Relaxed point defects in AlTi8B18 (P6/mmm)

Each is one defect in a periodic cell, named by the atoms that it adds and removes. Nearby atoms may have rearranged, and its site needn't be the most stable one. Unless it was free, the lattice is the bulk crystal's, which may come from another functional.

One interstitial O atom (Al3B54OTi24), relaxed in r2SCAN with the lattice free:
82
Lattice="9.0773 0.0063 -0.0069 4.5332 -7.8644 -0.0069 0.0073 -0.0042 -9.7682" pbc="T T T"
Ti 6.063 -5.252 -9.774
Ti 7.58 -2.625 -9.774
O 1.218 -0.703 -9.394
B 9.084 -6.994 -8.163
B 10.6 -6.12 -8.152
B 10.599 -4.37 -8.163
B 12.115 -6.995 -8.134
B 4.564 -6.129 -8.129
B 7.572 -6.114 -8.132
B 4.548 -4.377 -8.142
B 7.574 -4.373 -8.138
B 3.038 -3.506 -8.141
B 6.059 -3.498 -8.147
B 9.081 -3.501 -8.132
B 3.064 -1.769 -8.06
B 6.065 -1.75 -8.142
B 4.555 -0.878 -8.141
B 7.59 -0.888 -8.129
B 1.485 -0.858 -7.98
B 6.071 -6.893 -7.92
B 9.005 -1.811 -7.92
Ti 7.596 -7.858 -6.525
Al 13.584 -7.843 -6.507
Ti 3.032 -5.246 -6.522
Ti 6.068 -5.208 -6.487
Ti 9.091 -5.249 -6.523
Ti 7.544 -2.651 -6.487
Ti 4.549 -2.626 -6.518
Ti 10.604 -2.649 -6.525
Ti 6.059 -0.002 -6.522
B 6.054 -6.998 -4.903
B 9.089 -6.989 -4.903
B 12.115 -6.995 -4.907
B 4.549 -6.127 -4.897
B 7.569 -6.117 -4.898
B 10.602 -6.121 -4.902
B 4.543 -4.377 -4.887
B 7.575 -4.374 -4.88
B 10.597 -4.376 -4.903
B 3.038 -3.503 -4.9
B 6.058 -3.498 -4.881
B 9.082 -3.497 -4.898
B 3.035 -1.752 -4.897
B 6.063 -1.746 -4.887
B 9.088 -1.744 -4.903
B 1.517 -0.876 -4.925
B 4.553 -0.879 -4.9
B 7.58 -0.876 -4.897
Ti 3.03 -5.245 -3.279
Ti 6.059 -5.24 -3.271
Ti 9.085 -5.245 -3.279
Ti 1.526 -2.641 -3.309
Ti 4.549 -2.626 -3.266
Ti 7.568 -2.627 -3.271
Al 0.004 -0.002 -3.304
Ti 3.05 -0.001 -3.309
Ti 6.058 -0.002 -3.279
B 1.527 -0.882 -1.875
B 6.057 -7.002 -1.724
B 9.078 -6.989 -1.661
B 12.089 -6.98 -1.707
B 4.546 -6.125 -1.667
B 7.563 -6.118 -1.662
B 10.588 -6.113 -1.661
B 10.592 -4.367 -1.661
B 3.029 -3.5 -1.656
B 9.08 -3.49 -1.662
B 3.027 -1.747 -1.683
B 9.092 -1.745 -1.724
B 4.545 -0.873 -1.656
B 7.578 -0.874 -1.667
B 4.544 -4.374 -1.64
B 7.57 -4.37 -1.642
B 6.057 -3.497 -1.637
B 6.06 -1.748 -1.64
Ti 7.587 -7.856 -0.055
Al 13.345 -7.705 -0.097
Ti 10.597 -2.642 -0.055
Ti 3.026 -5.238 -0.009
Ti 9.078 -5.241 -0.02
Ti 4.53 -2.616 -0.007
Ti 6.049 -0.002 -0.009
